Relaxed structures from a DFT study of gaseous InHFCl; name: chlorofluorohydridoindium

They can include metastable forms and fragments. An ion may have rearranged or come apart. Learned potentials proposed many of the starting structures.

The neutral form of InHFCl (1 Cl, 1 F, 1 H and 1 In atoms, singlet), relaxed in ωB97X-D3(BJ):
4
pbc="F F F"
In 0.06 -0.082 -0.169
H 0.546 -1.028 -1.474
F -0.05 1.852 -0.298
Cl -0.556 -0.742 1.942

The cation of InHFCl (1 Cl, 1 F, 1 H and 1 In atoms, charge +1, doublet), relaxed in ωB97X-D3(BJ):
4
pbc="F F F"
In -0.422 -0.22 -0.331
H -1.809 0.604 -0.645
F 0.952 -1.5 -0.253
Cl 1.278 1.116 1.228

The anion of InHFCl (1 Cl, 1 F, 1 H and 1 In atoms, charge -1, doublet), relaxed in ωB97X-D3(BJ):
4
pbc="F F F"
In -0.493 -0.076 -0.382
H 0.753 -0.997 -1.266
F 0.13 1.862 -0.335
Cl -0.39 -0.789 1.982
